Relaxed structures: Zn0.0625Cd0.9375Se/Hg0.375Zn0.1875Cd0.3125Mg0.125Se on InP(001)

Each layer is strained to the substrate's lattice, and an alloy is one quasirandom cell.

Bulk Hg0.375Zn0.1875Cd0.3125Mg0.125Se, strained in its (001) plane (5 Cd, 6 Hg, 2 Mg, 16 Se and 3 Zn atoms), relaxed in r2SCAN+rVV10:
32
Lattice="8.3226 0 0 0 8.3226 0 0 0 12.4185" pbc="T T T"
Hg 4.166 0.009 0.685
Hg 8.303 0.018 0.711
Zn 4.186 4.137 0.727
Cd 8.315 4.15 0.736
Se 2.203 4.155 2.199
Se 6.13 4.177 2.229
Se 2.079 0.007 2.308
Se 6.231 8.309 2.334
Hg 2.116 2.116 3.897
Hg 6.197 2.109 3.897
Hg 2.134 6.221 3.912
Cd 6.209 6.219 3.901
Se 8.32 2.04 5.489
Se 8.303 6.277 5.49
Se 4.155 1.985 5.588
Se 4.199 6.363 5.595
Mg 8.307 0.003 7.032
Cd 4.18 4.167 7.039
Cd 8.287 4.153 7.028
Zn 4.18 0.026 7.06
Se 2.151 8.24 8.449
Se 6.171 0.117 8.532
Se 2.071 4.217 8.576
Se 6.235 4.062 8.663
Hg 2.117 2.029 10.072
Zn 6.203 2.063 10.067
Mg 2.131 6.246 10.072
Cd 6.202 6.285 10.081
Se 8.194 2.088 11.496
Se 0.058 6.233 11.541
Se 4.283 2.192 11.616
Se 4.114 6.103 11.675

A superlattice of the two layers (29 Cd, 11 Hg, 2 Mg, 48 Se and 6 Zn atoms), relaxed in r2SCAN:
96
Lattice="8.3226 0 0 0 8.3226 0 0 0 37.7516" pbc="T T T"
Cd 0.002 4.16 0.829
Zn 0.003 8.304 0.798
Cd 4.157 8.311 0.839
Cd 4.157 4.163 0.861
Se 1.959 8.317 2.295
Se 6.362 8.315 2.29
Se 2.073 4.162 2.439
Se 6.247 4.161 2.435
Cd 2.06 2.038 3.971
Cd 6.26 2.037 3.967
Cd 2.059 6.281 3.978
Cd 6.259 6.28 3.975
Se 4.161 2.071 5.563
Se 8.32 2.078 5.596
Se 8.319 6.245 5.601
Se 4.16 6.252 5.568
Cd 4.159 0.002 7.183
Cd 8.319 0.002 7.192
Cd 4.159 4.16 7.187
Cd 8.32 4.16 7.198
Se 2.077 0.002 8.783
Se 6.24 0.002 8.783
Se 2.071 4.162 8.814
Se 6.247 4.162 8.815
Cd 2.04 2.063 10.407
Cd 6.277 2.063 10.407
Cd 2.04 6.263 10.406
Cd 6.278 6.263 10.407
Se 4.159 6.253 11.95
Se 4.159 2.072 11.95
Se 8.32 1.957 12.08
Se 8.32 6.37 12.081
Cd 4.159 4.163 13.52
Cd 8.32 4.164 13.522
Cd 4.16 0.001 13.563
Zn 8.32 0.003 13.584
Se 1.983 0.002 15.056
Se 6.336 0.002 15.057
Se 2.084 4.164 15.109
Se 6.234 4.163 15.11
Cd 2.093 2.075 16.692
Cd 6.229 2.074 16.694
Cd 2.094 6.252 16.694
Cd 6.227 6.252 16.694
Se 0.002 2.113 18.27
Se 4.16 2.211 18.336
Se 4.161 6.102 18.333
Se 0 6.218 18.265
Hg 8.316 0.005 19.847
Hg 4.154 8.316 19.79
Cd 0.007 4.167 19.911
Zn 4.172 4.153 19.856
Se 2.218 4.185 21.355
Se 6.118 4.178 21.353
Se 2.089 8.315 21.44
Se 6.222 8.315 21.438
Hg 2.12 2.111 23.011
Hg 6.196 2.103 23.018
Cd 6.212 6.229 23.017
Hg 2.14 6.236 23.072
Se 0.001 2.045 24.606
Se 8.295 6.293 24.62
Se 4.155 1.985 24.708
Se 4.215 6.364 24.725
Cd 8.294 4.159 26.146
Zn 4.183 0.028 26.178
Mg 8.309 0.018 26.154
Cd 4.175 4.165 26.161
Se 6.175 0.114 27.638
Se 2.152 8.251 27.559
Se 2.072 4.244 27.702
Se 6.237 4.059 27.771
Hg 2.128 2.042 29.176
Zn 6.201 2.059 29.163
Mg 2.139 6.279 29.194
Cd 6.2 6.282 29.183
Se 8.195 2.071 30.578
Se 0.06 6.247 30.629
Se 4.291 2.189 30.726
Se 4.119 6.105 30.789
Hg 4.17 0.01 32.224
Hg 8.297 0.019 32.231
Cd 8.314 4.144 32.206
Zn 4.192 4.133 32.259
Se 2.177 4.131 33.688
Se 6.164 4.17 33.735
Se 2.068 0.008 33.827
Se 6.242 8.301 33.871
Hg 2.055 2.114 35.419
Hg 6.262 2.111 35.419
Hg 2.07 6.197 35.39
Cd 6.268 6.198 35.426
Se 4.157 2.092 37.021
Se 4.17 6.22 36.997
Se 0 1.979 37.105
Se 0.002 6.324 37.077
